Relaxed structures from a DFT study of the etch step (*O)SiF3 + H2(g) → *OH + SiHF3(g) (H2 breaking the last Si-O back bond; once the site has reacted with 1 HF) on α-quartz SiO2(0001) with 9.7 geminal silanols per nm²

They can include metastable forms, forms that only their symmetry keeps from distorting, and reference structures, such as a clean host or a free molecule. Many lattices were held, and may come from another functional. Learned potentials proposed many of the starting structures, and made any amorphous part.

A slab (3 F, 29 H, 82 O and 35 Si atoms), relaxed in r2SCAN+rVV10 with the first 56 atoms held:
149
Lattice="12.8783 0 0 -6.4392 11.153 0 0 0 25" pbc="T T F"
O 4.898 0.035 6
H 0.004 0.703 6.009
O 0.299 1.628 6
H 8.283 2.296 6.009
O 8.578 3.221 6
H 3.683 3.89 6.009
O 3.978 4.815 6
H -0.916 5.483 6.009
O -0.621 6.408 6
H 7.363 7.076 6.009
O 7.658 8.001 6
H 2.764 8.669 6.009
O 3.058 9.595 6
H -1.836 10.263 6.009
H 6.634 0.006 6.192
H 2.035 1.599 6.192
H 10.314 3.192 6.192
H 5.714 4.786 6.192
H 1.115 6.379 6.192
H -3.484 7.972 6.192
H 4.794 9.565 6.192
O 7.541 0.274 6.441
O 2.942 1.867 6.441
O -1.658 3.46 6.441
O 6.621 5.053 6.441
O 2.022 6.647 6.441
O -2.578 8.24 6.441
O 5.701 9.833 6.441
Si 4.106 0.968 7.098
Si -0.493 2.562 7.098
Si 7.786 4.155 7.098
Si 3.187 5.748 7.098
Si -1.413 7.341 7.098
Si 6.866 8.935 7.098
Si 2.267 10.528 7.098
O 9.677 0.513 7.697
O 5.077 2.107 7.697
O 0.478 3.7 7.697
O 8.757 5.293 7.697
O 4.157 6.887 7.697
O -0.442 8.48 7.697
O -5.042 10.073 7.697
O -0.869 1.538 8.291
O 7.41 3.131 8.291
O 2.81 4.724 8.291
O -1.789 6.317 8.291
O 6.49 7.911 8.291
O 1.891 9.504 8.291
O -2.709 11.097 8.291
Si 10.744 0.739 8.89
Si 6.144 2.333 8.89
Si 1.545 3.926 8.89
Si -3.054 5.519 8.89
Si 5.225 7.113 8.89
Si 0.625 8.706 8.89
Si -3.974 10.299 8.89
O 6.627 0.911 9.479
O 2.05 2.523 9.514
O 10.298 4.106 9.499
O 5.706 5.693 9.478
O 1.088 7.289 9.501
O -3.479 8.888 9.481
O 4.798 10.469 9.464
O 10.049 1.569 10.086
O 5.477 3.163 10.102
O 0.855 4.765 10.091
O 9.142 6.385 10.095
O 4.499 7.931 10.071
O -0.067 9.536 10.09
O -4.655 11.137 10.087
Si 1.74 1.47 10.704
Si 9.998 3.06 10.697
Si 5.433 4.662 10.692
Si 0.831 6.253 10.715
Si -3.74 7.882 10.719
Si 4.442 9.431 10.65
Si -0.127 11.032 10.681
O 2.959 9.698 11.226
O 4.837 0.1 11.3
O 0.259 1.693 11.306
O 8.535 3.276 11.34
O 3.971 4.846 11.352
O -0.593 6.461 11.447
O 7.733 8.214 11.449
O -1.759 3.27 11.843
O 6.567 4.926 11.813
O 1.986 6.477 11.825
O -2.572 8.104 11.812
O 5.508 9.606 11.838
O 7.396 0.097 11.863
O 2.829 1.654 11.897
Si 2.314 10.581 12.417
Si 4.158 0.959 12.484
Si -0.446 2.58 12.46
Si 7.858 4.219 12.471
Si 3.276 5.771 12.48
Si -1.331 7.394 12.548
Si 6.864 9.058 12.519
O 9.795 0.551 12.912
O 5.207 2.05 13.037
O 0.62 3.669 12.981
O 8.954 5.282 12.983
O 4.342 6.849 13.005
O -5.195 10.379 13.03
O -0.295 8.497 13.123
H -5.8 11.028 13.424
O -0.823 1.627 13.719
O 1.999 9.65 13.7
O -2.616 11.147 13.743
O 7.39 3.362 13.755
O 2.82 4.892 13.764
O -1.831 6.568 13.837
O 6.487 8.14 13.788
Si 10.741 0.795 14.214
Si 6.182 2.432 14.279
Si 1.544 4.038 14.256
Si -2.991 5.529 14.298
Si 5.276 7.202 14.289
Si 0.779 8.786 14.302
F -3.653 8.879 14.632
O -2.079 4.267 14.783
Si -3.404 10.401 14.896
O 4.958 10.637 14.853
O 6.989 1.215 14.971
O 2.261 2.763 14.979
O 6.046 5.944 14.953
O 1.48 7.484 14.956
H 10.381 3.44 15.106
H 1.036 6.627 15.138
H 4.535 9.792 15.103
H 6.654 0.323 15.202
H -0.336 4.748 15.205
H 5.632 5.092 15.19
H 8.932 1.599 15.256
O 9.899 1.738 15.252
H 4.319 3.142 15.303
O 5.275 3.309 15.326
O 0.628 4.929 15.272
H 3.384 7.8 15.313
O 4.331 8.03 15.337
H 1.729 2.081 15.405
H 8.022 6.163 15.355
O 0.11 9.768 15.427
F 1.773 0.016 15.457
O 8.974 6.054 15.515
H -0.672 9.498 15.922
F -2.441 10.394 16.164
H -1.708 7.37 16.678
H -1.036 7.408 17.003
